Relaxed structures from a DFT study of an adlayer of Cp on Rh(111)

They can include metastable forms and reference structures, such as a clean host or a free molecule. Learned potentials proposed many of the starting structures, and made any amorphous part.

A slab (C5H5Rh100), relaxed in rev-vdW-DF2 with the first 50 atoms held:
110
Lattice="13.4753 0 0 -6.7377 11.67 0 0 0 25" pbc="T T F"
Rh 0 1.556 6
Rh 2.695 1.556 6
Rh 5.39 1.556 6
Rh 8.085 1.556 6
Rh 10.78 1.556 6
Rh -1.347 3.89 6
Rh 1.348 3.89 6
Rh 4.043 3.89 6
Rh 6.738 3.89 6
Rh 9.433 3.89 6
Rh -2.695 6.224 6
Rh 0 6.224 6
Rh 2.695 6.224 6
Rh 5.39 6.224 6
Rh 8.085 6.224 6
Rh -4.043 8.558 6
Rh -1.347 8.558 6
Rh 1.348 8.558 6
Rh 4.043 8.558 6
Rh 6.738 8.558 6
Rh -5.39 10.892 6
Rh -2.695 10.892 6
Rh 0 10.892 6
Rh 2.695 10.892 6
Rh 5.39 10.892 6
Rh 1.348 0.778 8.2
Rh 4.043 0.778 8.2
Rh 6.738 0.778 8.2
Rh 9.433 0.778 8.2
Rh 12.128 0.778 8.2
Rh 0 3.112 8.2
Rh 2.695 3.112 8.2
Rh 5.39 3.112 8.2
Rh 8.085 3.112 8.2
Rh 10.78 3.112 8.2
Rh -1.347 5.446 8.2
Rh 1.348 5.446 8.2
Rh 4.043 5.446 8.2
Rh 6.738 5.446 8.2
Rh 9.433 5.446 8.2
Rh -2.695 7.78 8.2
Rh 0 7.78 8.2
Rh 2.695 7.78 8.2
Rh 5.39 7.78 8.2
Rh 8.085 7.78 8.2
Rh -4.043 10.114 8.2
Rh -1.347 10.114 8.2
Rh 1.348 10.114 8.2
Rh 4.043 10.114 8.2
Rh 6.738 10.114 8.2
Rh 8.085 0.001 10.356
Rh 10.782 0.001 10.357
Rh -1.349 2.338 10.359
Rh 1.347 2.334 10.358
Rh 4.044 2.334 10.359
Rh 6.74 2.339 10.359
Rh 9.433 2.346 10.362
Rh -2.697 4.684 10.38
Rh -0.004 4.671 10.357
Rh 2.696 4.668 10.359
Rh 5.395 4.671 10.358
Rh 8.089 4.68 10.371
Rh -4.041 7.001 10.377
Rh -1.363 6.998 10.378
Rh 1.343 7.001 10.359
Rh 4.047 7.002 10.361
Rh 6.751 6.999 10.37
Rh -5.376 9.326 10.379
Rh -2.709 9.325 10.379
Rh -0.011 9.329 10.363
Rh 2.695 9.336 10.357
Rh 5.4 9.331 10.364
Rh -6.735 11.666 10.36
Rh -4.043 11.665 10.357
Rh -1.351 11.665 10.359
Rh 8.085 1.549 12.529
Rh 10.785 1.547 12.529
Rh 0.002 1.556 12.53
Rh 2.698 1.561 12.528
Rh 5.395 1.555 12.53
Rh -1.33 3.877 12.526
Rh 1.355 3.887 12.527
Rh 4.043 3.888 12.526
Rh 6.728 3.879 12.53
Rh 9.435 3.851 12.519
Rh 0.022 6.215 12.523
Rh 2.698 6.224 12.529
Rh 5.381 6.217 12.528
Rh -1.313 8.579 12.515
Rh 1.357 8.56 12.529
Rh 4.039 8.559 12.529
Rh 6.71 8.576 12.518
Rh -5.388 10.913 12.527
Rh -2.69 10.916 12.527
Rh 0.008 10.897 12.529
Rh 2.697 10.892 12.528
Rh 5.387 10.897 12.529
Rh 8.068 6.21 12.604
Rh -2.679 6.209 12.689
Rh -4.045 8.578 12.691
C 8.564 6.489 14.643
C 9.926 5.918 14.7
C -2.593 6.989 14.73
C 8.734 7.955 14.7
C -3.338 8.265 14.73
H 10.122 4.91 15.069
H -1.583 6.904 15.132
H 7.952 8.621 15.068
H -2.917 9.186 15.134
H 7.743 6.009 15.184

A slab (C5H5Rh100), relaxed in rev-vdW-DF2 with the first 50 atoms held:
110
Lattice="13.4753 0 0 -6.7377 11.67 0 0 0 25" pbc="T T F"
Rh 0 1.556 6
Rh 2.695 1.556 6
Rh 5.39 1.556 6
Rh 8.085 1.556 6
Rh 10.78 1.556 6
Rh -1.347 3.89 6
Rh 1.348 3.89 6
Rh 4.043 3.89 6
Rh 6.738 3.89 6
Rh 9.433 3.89 6
Rh -2.695 6.224 6
Rh 0 6.224 6
Rh 2.695 6.224 6
Rh 5.39 6.224 6
Rh 8.085 6.224 6
Rh -4.043 8.558 6
Rh -1.347 8.558 6
Rh 1.348 8.558 6
Rh 4.043 8.558 6
Rh 6.738 8.558 6
Rh -5.39 10.892 6
Rh -2.695 10.892 6
Rh 0 10.892 6
Rh 2.695 10.892 6
Rh 5.39 10.892 6
Rh 1.348 0.778 8.2
Rh 4.043 0.778 8.2
Rh 6.738 0.778 8.2
Rh 9.433 0.778 8.2
Rh 12.128 0.778 8.2
Rh 0 3.112 8.2
Rh 2.695 3.112 8.2
Rh 5.39 3.112 8.2
Rh 8.085 3.112 8.2
Rh 10.78 3.112 8.2
Rh -1.347 5.446 8.2
Rh 1.348 5.446 8.2
Rh 4.043 5.446 8.2
Rh 6.738 5.446 8.2
Rh 9.433 5.446 8.2
Rh -2.695 7.78 8.2
Rh 0 7.78 8.2
Rh 2.695 7.78 8.2
Rh 5.39 7.78 8.2
Rh 8.085 7.78 8.2
Rh -4.043 10.114 8.2
Rh -1.347 10.114 8.2
Rh 1.348 10.114 8.2
Rh 4.043 10.114 8.2
Rh 6.738 10.114 8.2
Rh -0.002 0.006 10.359
Rh 2.694 0 10.357
Rh 5.39 0 10.358
Rh 8.086 0 10.356
Rh 10.783 0.006 10.358
Rh -1.348 2.344 10.368
Rh 1.345 2.342 10.36
Rh 4.042 2.336 10.359
Rh 6.738 2.336 10.359
Rh 9.436 2.343 10.36
Rh -2.686 4.674 10.379
Rh -0.01 4.674 10.38
Rh 2.69 4.671 10.357
Rh 5.39 4.671 10.357
Rh 8.091 4.671 10.358
Rh -4.026 6.992 10.385
Rh -1.347 6.991 10.383
Rh 1.331 6.993 10.385
Rh 4.037 7.003 10.358
Rh 6.743 7.004 10.36
Rh -5.387 9.332 10.36
Rh -2.692 9.33 10.359
Rh -0.004 9.33 10.357
Rh 2.692 9.332 10.358
Rh 5.39 9.337 10.357
Rh 0.004 1.549 12.524
Rh 10.777 1.547 12.526
Rh 2.699 1.553 12.527
Rh 5.392 1.557 12.526
Rh 8.085 1.552 12.527
Rh 1.379 3.872 12.52
Rh 4.052 3.891 12.528
Rh 6.732 3.891 12.529
Rh 9.401 3.869 12.525
Rh 2.715 6.23 12.525
Rh 5.391 6.227 12.53
Rh 8.068 6.227 12.527
Rh -4.056 8.575 12.521
Rh -1.345 8.602 12.521
Rh 1.367 8.577 12.524
Rh 4.051 8.563 12.529
Rh 6.734 8.562 12.528
Rh -5.391 10.894 12.529
Rh -2.697 10.9 12.527
Rh 0.006 10.9 12.527
Rh 2.698 10.895 12.528
Rh 5.392 10.89 12.529
Rh -1.347 3.873 12.594
Rh -2.718 6.236 12.697
Rh 0.028 6.24 12.695
C -1.345 4.448 14.639
C -2.526 5.331 14.703
C -0.168 5.336 14.701
C -2.089 6.698 14.732
C -0.611 6.701 14.731
H 0.803 4.998 15.068
H 9.981 4.989 15.071
H -2.674 7.522 15.143
H -0.029 7.529 15.14
H -1.343 3.49 15.17

A slab (C5H5Rh100), relaxed in rev-vdW-DF2 with the first 50 atoms held:
110
Lattice="13.4753 0 0 -6.7377 11.67 0 0 0 25" pbc="T T F"
Rh 0 1.556 6
Rh 2.695 1.556 6
Rh 5.39 1.556 6
Rh 8.085 1.556 6
Rh 10.78 1.556 6
Rh -1.347 3.89 6
Rh 1.348 3.89 6
Rh 4.043 3.89 6
Rh 6.738 3.89 6
Rh 9.433 3.89 6
Rh -2.695 6.224 6
Rh 0 6.224 6
Rh 2.695 6.224 6
Rh 5.39 6.224 6
Rh 8.085 6.224 6
Rh -4.043 8.558 6
Rh -1.347 8.558 6
Rh 1.348 8.558 6
Rh 4.043 8.558 6
Rh 6.738 8.558 6
Rh -5.39 10.892 6
Rh -2.695 10.892 6
Rh 0 10.892 6
Rh 2.695 10.892 6
Rh 5.39 10.892 6
Rh 1.348 0.778 8.2
Rh 4.043 0.778 8.2
Rh 6.738 0.778 8.2
Rh 9.433 0.778 8.2
Rh 12.128 0.778 8.2
Rh 0 3.112 8.2
Rh 2.695 3.112 8.2
Rh 5.39 3.112 8.2
Rh 8.085 3.112 8.2
Rh 10.78 3.112 8.2
Rh -1.347 5.446 8.2
Rh 1.348 5.446 8.2
Rh 4.043 5.446 8.2
Rh 6.738 5.446 8.2
Rh 9.433 5.446 8.2
Rh -2.695 7.78 8.2
Rh 0 7.78 8.2
Rh 2.695 7.78 8.2
Rh 5.39 7.78 8.2
Rh 8.085 7.78 8.2
Rh -4.043 10.114 8.2
Rh -1.347 10.114 8.2
Rh 1.348 10.114 8.2
Rh 4.043 10.114 8.2
Rh 6.738 10.114 8.2
Rh 2.694 0.001 10.359
Rh 5.394 0.003 10.357
Rh 8.086 0.017 10.381
Rh 10.776 0.012 10.372
Rh 13.47 0.003 10.358
Rh 1.343 2.333 10.36
Rh 4.048 2.334 10.361
Rh 6.754 2.328 10.378
Rh 9.432 2.334 10.378
Rh 12.115 2.332 10.371
Rh -0.011 4.661 10.362
Rh 2.695 4.668 10.357
Rh 5.401 4.662 10.365
Rh 8.099 4.656 10.378
Rh 10.766 4.659 10.381
Rh -1.35 6.997 10.358
Rh 1.346 7.003 10.357
Rh 4.043 7.003 10.357
Rh 6.741 6.997 10.361
Rh 9.432 6.997 10.357
Rh -5.391 9.336 10.359
Rh -2.695 9.336 10.357
Rh 0.002 9.341 10.358
Rh 2.696 9.348 10.362
Rh 5.389 9.34 10.36
Rh 5.372 1.543 12.525
Rh 0.014 1.551 12.527
Rh 2.696 1.556 12.53
Rh -1.315 3.913 12.519
Rh 1.355 3.891 12.529
Rh 4.037 3.891 12.528
Rh 6.708 3.907 12.515
Rh -2.69 6.247 12.528
Rh 0.008 6.23 12.528
Rh 2.697 6.223 12.527
Rh 5.387 6.228 12.528
Rh 8.087 6.246 12.525
Rh 1.346 8.548 12.528
Rh -4.042 8.563 12.527
Rh -1.346 8.557 12.53
Rh 4.045 8.551 12.529
Rh 6.738 8.557 12.53
Rh -5.387 10.89 12.527
Rh -2.699 10.888 12.527
Rh -0.018 10.877 12.529
Rh 2.692 10.852 12.519
Rh 5.402 10.883 12.527
Rh 10.799 1.544 12.598
Rh 8.072 1.539 12.695
Rh 9.442 3.908 12.693
C 10.31 1.815 14.64
C 8.948 1.246 14.7
C 7.993 2.319 14.735
C 10.143 3.281 14.699
C 8.741 3.593 14.735
H 8.75 0.239 15.072
H 6.983 2.236 15.139
H 10.928 3.945 15.066
H 8.323 4.515 15.141
H 11.131 1.332 15.181

A slab (C10H10Rh100), relaxed in rev-vdW-DF2 with the first 50 atoms held:
120
Lattice="13.4753 0 0 -6.7377 11.67 0 0 0 25" pbc="T T F"
Rh 0 1.556 6
Rh 2.695 1.556 6
Rh 5.39 1.556 6
Rh 8.085 1.556 6
Rh 10.78 1.556 6
Rh -1.347 3.89 6
Rh 1.348 3.89 6
Rh 4.043 3.89 6
Rh 6.738 3.89 6
Rh 9.433 3.89 6
Rh -2.695 6.224 6
Rh 0 6.224 6
Rh 2.695 6.224 6
Rh 5.39 6.224 6
Rh 8.085 6.224 6
Rh -4.043 8.558 6
Rh -1.347 8.558 6
Rh 1.348 8.558 6
Rh 4.043 8.558 6
Rh 6.738 8.558 6
Rh -5.39 10.892 6
Rh -2.695 10.892 6
Rh 0 10.892 6
Rh 2.695 10.892 6
Rh 5.39 10.892 6
Rh 1.348 0.778 8.2
Rh 4.043 0.778 8.2
Rh 6.738 0.778 8.2
Rh 9.433 0.778 8.2
Rh 12.128 0.778 8.2
Rh 0 3.112 8.2
Rh 2.695 3.112 8.2
Rh 5.39 3.112 8.2
Rh 8.085 3.112 8.2
Rh 10.78 3.112 8.2
Rh -1.347 5.446 8.2
Rh 1.348 5.446 8.2
Rh 4.043 5.446 8.2
Rh 6.738 5.446 8.2
Rh 9.433 5.446 8.2
Rh -2.695 7.78 8.2
Rh 0 7.78 8.2
Rh 2.695 7.78 8.2
Rh 5.39 7.78 8.2
Rh 8.085 7.78 8.2
Rh -4.043 10.114 8.2
Rh -1.347 10.114 8.2
Rh 1.348 10.114 8.2
Rh 4.043 10.114 8.2
Rh 6.738 10.114 8.2
Rh 0.002 0.018 10.38
Rh 2.696 0.017 10.369
Rh 5.389 0.016 10.369
Rh 8.083 0.018 10.379
Rh 10.78 0.005 10.351
Rh -1.336 2.328 10.373
Rh 1.35 2.335 10.377
Rh 4.043 2.33 10.386
Rh 6.737 2.333 10.377
Rh 9.423 2.331 10.375
Rh 0.016 4.657 10.372
Rh 2.691 4.654 10.383
Rh 5.394 4.652 10.379
Rh 8.069 4.657 10.374
Rh 10.779 4.658 10.367
Rh -1.344 6.999 10.355
Rh 1.349 6.998 10.353
Rh 4.043 6.994 10.357
Rh 6.736 6.998 10.352
Rh 9.429 6.998 10.354
Rh -5.388 9.348 10.359
Rh -2.693 9.346 10.359
Rh 0 9.349 10.359
Rh 2.695 9.34 10.355
Rh 5.393 9.341 10.355
Rh 10.781 1.533 12.513
Rh -1.372 3.912 12.509
Rh 4.045 3.93 12.507
Rh 9.459 3.915 12.51
Rh -2.694 6.236 12.526
Rh 0 6.249 12.52
Rh 2.694 6.253 12.527
Rh 5.396 6.251 12.524
Rh 8.089 6.251 12.523
Rh -4.039 8.553 12.528
Rh -1.35 8.553 12.528
Rh 1.351 8.556 12.526
Rh 4.043 8.557 12.53
Rh 6.736 8.556 12.525
Rh -5.394 10.853 12.514
Rh -2.697 10.876 12.527
Rh 0 10.853 12.514
Rh 2.707 10.876 12.522
Rh 5.376 10.874 12.524
Rh 2.695 1.539 12.601
Rh 5.39 1.538 12.605
Rh -0.019 1.54 12.691
Rh 8.104 1.542 12.688
Rh 1.351 3.913 12.694
Rh 6.739 3.914 12.696
C 2.182 1.823 14.638
C 5.909 1.821 14.641
C 0.815 1.262 14.696
C 7.276 1.26 14.696
C -0.135 2.34 14.723
C 8.225 2.338 14.72
C 2.019 3.292 14.695
C 6.07 3.289 14.698
C 0.618 3.611 14.724
C 7.472 3.609 14.723
H 0.613 0.258 15.072
H 7.479 0.255 15.071
H -1.147 2.262 15.12
H 9.238 2.26 15.116
H 2.797 3.957 15.076
H 5.293 3.953 15.08
H 0.203 4.536 15.127
H 7.887 4.533 15.127
H 2.98 1.335 15.206
H 5.111 1.331 15.208

A slab (C10H10Rh100), relaxed in rev-vdW-DF2 with the first 50 atoms held:
120
Lattice="13.4753 0 0 -6.7377 11.67 0 0 0 25" pbc="T T F"
Rh 0 1.556 6
Rh 2.695 1.556 6
Rh 5.39 1.556 6
Rh 8.085 1.556 6
Rh 10.78 1.556 6
Rh -1.347 3.89 6
Rh 1.348 3.89 6
Rh 4.043 3.89 6
Rh 6.738 3.89 6
Rh 9.433 3.89 6
Rh -2.695 6.224 6
Rh 0 6.224 6
Rh 2.695 6.224 6
Rh 5.39 6.224 6
Rh 8.085 6.224 6
Rh -4.043 8.558 6
Rh -1.347 8.558 6
Rh 1.348 8.558 6
Rh 4.043 8.558 6
Rh 6.738 8.558 6
Rh -5.39 10.892 6
Rh -2.695 10.892 6
Rh 0 10.892 6
Rh 2.695 10.892 6
Rh 5.39 10.892 6
Rh 1.348 0.778 8.2
Rh 4.043 0.778 8.2
Rh 6.738 0.778 8.2
Rh 9.433 0.778 8.2
Rh 12.128 0.778 8.2
Rh 0 3.112 8.2
Rh 2.695 3.112 8.2
Rh 5.39 3.112 8.2
Rh 8.085 3.112 8.2
Rh 10.78 3.112 8.2
Rh -1.347 5.446 8.2
Rh 1.348 5.446 8.2
Rh 4.043 5.446 8.2
Rh 6.738 5.446 8.2
Rh 9.433 5.446 8.2
Rh -2.695 7.78 8.2
Rh 0 7.78 8.2
Rh 2.695 7.78 8.2
Rh 5.39 7.78 8.2
Rh 8.085 7.78 8.2
Rh -4.043 10.114 8.2
Rh -1.347 10.114 8.2
Rh 1.348 10.114 8.2
Rh 4.043 10.114 8.2
Rh 6.738 10.114 8.2
Rh 8.085 -0.001 10.375
Rh 1.348 2.332 10.354
Rh 4.054 2.328 10.361
Rh 6.75 2.328 10.368
Rh 9.425 2.337 10.372
Rh 12.117 2.331 10.359
Rh -2.698 4.681 10.38
Rh -0.005 4.67 10.352
Rh 2.696 4.668 10.355
Rh 5.398 4.667 10.358
Rh 8.09 4.675 10.367
Rh -4.04 7.001 10.376
Rh -1.361 7.002 10.377
Rh 1.343 7.013 10.361
Rh 4.046 7.007 10.359
Rh 6.751 6.998 10.367
Rh -5.375 9.326 10.377
Rh -2.705 9.327 10.375
Rh -0.009 9.346 10.382
Rh 5.396 9.333 10.36
Rh 2.692 9.352 10.374
Rh -4.037 11.665 10.356
Rh -1.335 11.656 10.378
Rh 4.029 11.664 10.376
Rh 6.736 11.665 10.358
Rh 0.01 1.558 12.528
Rh 2.69 1.563 12.525
Rh 5.362 1.573 12.517
Rh 10.817 1.568 12.517
Rh -1.326 3.882 12.524
Rh 1.353 3.888 12.524
Rh 4.038 3.892 12.524
Rh 6.727 3.892 12.525
Rh 9.436 3.867 12.516
Rh 0.018 6.206 12.52
Rh 2.697 6.217 12.526
Rh 5.379 6.217 12.526
Rh 1.351 8.52 12.512
Rh 4.055 8.547 12.52
Rh -1.336 8.563 12.51
Rh 6.713 8.573 12.513
Rh -5.39 10.913 12.526
Rh -2.711 10.908 12.522
Rh 5.404 10.89 12.522
Rh 8.085 1.576 12.607
Rh 8.065 6.212 12.602
Rh -2.682 6.208 12.696
Rh -4.052 8.576 12.697
Rh -0.015 10.889 12.7
Rh 2.715 10.888 12.69
C 8.091 1.002 14.643
C 8.56 6.491 14.641
C 6.912 0.113 14.703
C 9.273 0.117 14.7
C 9.922 5.919 14.7
C -2.595 6.99 14.733
C 8.731 7.957 14.7
C -3.341 8.266 14.733
C 0.619 10.417 14.732
C 2.097 10.419 14.73
H 5.944 0.454 15.076
H 10.243 0.458 15.066
H 10.12 4.912 15.072
H -1.585 6.899 15.137
H 7.949 8.622 15.069
H -2.925 9.188 15.141
H 0.043 9.585 15.139
H 2.683 9.59 15.129
H 8.089 1.952 15.188
H 7.737 6.011 15.182

A slab (C10H10Rh100), relaxed in rev-vdW-DF2 with the first 50 atoms held:
120
Lattice="13.4753 0 0 -6.7377 11.67 0 0 0 25" pbc="T T F"
Rh 0 1.556 6
Rh 2.695 1.556 6
Rh 5.39 1.556 6
Rh 8.085 1.556 6
Rh 10.78 1.556 6
Rh -1.347 3.89 6
Rh 1.348 3.89 6
Rh 4.043 3.89 6
Rh 6.738 3.89 6
Rh 9.433 3.89 6
Rh -2.695 6.224 6
Rh 0 6.224 6
Rh 2.695 6.224 6
Rh 5.39 6.224 6
Rh 8.085 6.224 6
Rh -4.043 8.558 6
Rh -1.347 8.558 6
Rh 1.348 8.558 6
Rh 4.043 8.558 6
Rh 6.738 8.558 6
Rh -5.39 10.892 6
Rh -2.695 10.892 6
Rh 0 10.892 6
Rh 2.695 10.892 6
Rh 5.39 10.892 6
Rh 1.348 0.778 8.2
Rh 4.043 0.778 8.2
Rh 6.738 0.778 8.2
Rh 9.433 0.778 8.2
Rh 12.128 0.778 8.2
Rh 0 3.112 8.2
Rh 2.695 3.112 8.2
Rh 5.39 3.112 8.2
Rh 8.085 3.112 8.2
Rh 10.78 3.112 8.2
Rh -1.347 5.446 8.2
Rh 1.348 5.446 8.2
Rh 4.043 5.446 8.2
Rh 6.738 5.446 8.2
Rh 9.433 5.446 8.2
Rh -2.695 7.78 8.2
Rh 0 7.78 8.2
Rh 2.695 7.78 8.2
Rh 5.39 7.78 8.2
Rh 8.085 7.78 8.2
Rh -4.043 10.114 8.2
Rh -1.347 10.114 8.2
Rh 1.348 10.114 8.2
Rh 4.043 10.114 8.2
Rh 6.738 10.114 8.2
Rh 0.004 0.014 10.378
Rh 2.69 0.011 10.373
Rh 8.085 0.001 10.353
Rh 10.786 0.003 10.353
Rh -1.333 2.329 10.377
Rh 1.349 2.333 10.375
Rh 4.029 2.327 10.379
Rh 6.737 2.337 10.357
Rh 9.438 2.345 10.361
Rh -2.687 4.678 10.384
Rh 0.004 4.66 10.366
Rh 2.687 4.659 10.369
Rh 5.385 4.664 10.358
Rh 8.089 4.679 10.367
Rh -4.041 7.001 10.374
Rh -1.361 6.992 10.379
Rh 1.343 6.994 10.356
Rh 4.045 6.997 10.359
Rh 6.75 6.999 10.365
Rh -5.375 9.34 10.381
Rh -2.71 9.33 10.378
Rh -0.011 9.328 10.361
Rh 2.696 9.334 10.354
Rh 5.402 9.336 10.361
Rh -1.355 11.667 10.354
Rh 5.412 1.548 12.524
Rh 8.084 1.549 12.528
Rh 10.765 1.536 12.525
Rh -1.361 3.893 12.512
Rh 4.074 3.908 12.515
Rh 6.736 3.881 12.528
Rh 9.427 3.851 12.517
Rh 0.02 6.228 12.52
Rh 2.699 6.239 12.528
Rh 5.384 6.223 12.525
Rh -1.314 8.578 12.513
Rh 1.355 8.562 12.524
Rh 4.04 8.558 12.528
Rh 6.705 8.57 12.515
Rh -5.393 10.876 12.509
Rh -2.673 10.903 12.519
Rh 0.01 10.893 12.524
Rh 2.69 10.887 12.524
Rh 5.364 10.883 12.525
Rh 1.354 3.912 12.601
Rh 8.066 6.212 12.601
Rh -0.017 1.548 12.699
Rh 2.718 1.558 12.692
Rh -2.684 6.211 12.692
Rh -4.045 8.572 12.695
C 1.355 3.342 14.639
C 8.558 6.491 14.639
C 0.618 1.086 14.731
C 2.095 1.089 14.729
C 0.176 2.454 14.699
C 2.536 2.456 14.696
C 9.917 5.913 14.697
C -2.594 6.979 14.728
C 8.737 7.957 14.698
C -3.334 8.259 14.729
H 0.034 0.259 15.138
H 2.682 0.263 15.135
H -0.793 2.79 15.072
H 3.505 2.797 15.064
H 10.104 4.903 15.065
H -1.585 6.891 15.131
H 7.955 8.622 15.067
H -2.903 9.175 15.135
H 1.356 4.293 15.183
H 7.734 6.015 15.18

A slab (C10H10Rh100), relaxed in rev-vdW-DF2 with the first 50 atoms held:
120
Lattice="13.4753 0 0 -6.7377 11.67 0 0 0 25" pbc="T T F"
Rh 0 1.556 6
Rh 2.695 1.556 6
Rh 5.39 1.556 6
Rh 8.085 1.556 6
Rh 10.78 1.556 6
Rh -1.347 3.89 6
Rh 1.348 3.89 6
Rh 4.043 3.89 6
Rh 6.738 3.89 6
Rh 9.433 3.89 6
Rh -2.695 6.224 6
Rh 0 6.224 6
Rh 2.695 6.224 6
Rh 5.39 6.224 6
Rh 8.085 6.224 6
Rh -4.043 8.558 6
Rh -1.347 8.558 6
Rh 1.348 8.558 6
Rh 4.043 8.558 6
Rh 6.738 8.558 6
Rh -5.39 10.892 6
Rh -2.695 10.892 6
Rh 0 10.892 6
Rh 2.695 10.892 6
Rh 5.39 10.892 6
Rh 1.348 0.778 8.2
Rh 4.043 0.778 8.2
Rh 6.738 0.778 8.2
Rh 9.433 0.778 8.2
Rh 12.128 0.778 8.2
Rh 0 3.112 8.2
Rh 2.695 3.112 8.2
Rh 5.39 3.112 8.2
Rh 8.085 3.112 8.2
Rh 10.78 3.112 8.2
Rh -1.347 5.446 8.2
Rh 1.348 5.446 8.2
Rh 4.043 5.446 8.2
Rh 6.738 5.446 8.2
Rh 9.433 5.446 8.2
Rh -2.695 7.78 8.2
Rh 0 7.78 8.2
Rh 2.695 7.78 8.2
Rh 5.39 7.78 8.2
Rh 8.085 7.78 8.2
Rh -4.043 10.114 8.2
Rh -1.347 10.114 8.2
Rh 1.348 10.114 8.2
Rh 4.043 10.114 8.2
Rh 6.738 10.114 8.2
Rh 0.012 -0.001 10.362
Rh 2.704 0.004 10.371
Rh -1.343 2.336 10.352
Rh 1.351 2.348 10.378
Rh 4.038 2.345 10.374
Rh 6.731 2.332 10.355
Rh 9.432 2.334 10.353
Rh -2.69 4.681 10.362
Rh 0.015 4.664 10.378
Rh 2.696 4.667 10.376
Rh 5.376 4.66 10.379
Rh 8.084 4.672 10.356
Rh -4.04 7.018 10.375
Rh -1.342 7.012 10.382
Rh 1.351 6.994 10.366
Rh 4.034 6.992 10.368
Rh 6.732 6.998 10.357
Rh -5.375 9.328 10.374
Rh -2.693 9.335 10.375
Rh -0.013 9.324 10.382
Rh 2.691 9.329 10.356
Rh 5.393 9.331 10.358
Rh -1.357 11.666 10.369
Rh 1.337 11.663 10.36
Rh 4.043 11.667 10.355
Rh -0.026 1.544 12.524
Rh 2.691 1.531 12.51
Rh 5.411 1.557 12.52
Rh 8.094 1.556 12.525
Rh 10.775 1.551 12.524
Rh -1.365 3.871 12.524
Rh 6.758 3.88 12.524
Rh 9.431 3.882 12.528
Rh -2.703 6.185 12.512
Rh -0.012 6.226 12.509
Rh 5.418 6.239 12.516
Rh 8.074 6.21 12.525
Rh 1.366 8.562 12.522
Rh 4.045 8.572 12.529
Rh 6.724 8.552 12.524
Rh -5.424 10.902 12.515
Rh 0.033 10.911 12.517
Rh 2.704 10.895 12.525
Rh 5.384 10.891 12.528
Rh 2.7 6.244 12.604
Rh -2.692 10.911 12.605
Rh 1.328 3.88 12.698
Rh 4.065 3.888 12.691
Rh -4.062 8.552 12.694
Rh -1.331 8.557 12.695
C 2.701 5.669 14.641
C -2.696 10.342 14.64
C 1.963 3.413 14.729
C 3.441 3.414 14.727
C 1.522 4.78 14.7
C 3.881 4.782 14.697
C -3.438 8.089 14.73
C -1.96 8.088 14.73
C -3.877 9.456 14.698
C -1.516 9.454 14.7
H 1.38 2.584 15.133
H 4.028 2.587 15.129
H 0.553 5.115 15.076
H 4.851 5.121 15.066
H -4.021 7.259 15.132
H -1.381 7.258 15.137
H -4.847 9.796 15.066
H -0.547 9.793 15.071
H 2.703 6.619 15.187
H -2.695 11.289 15.192
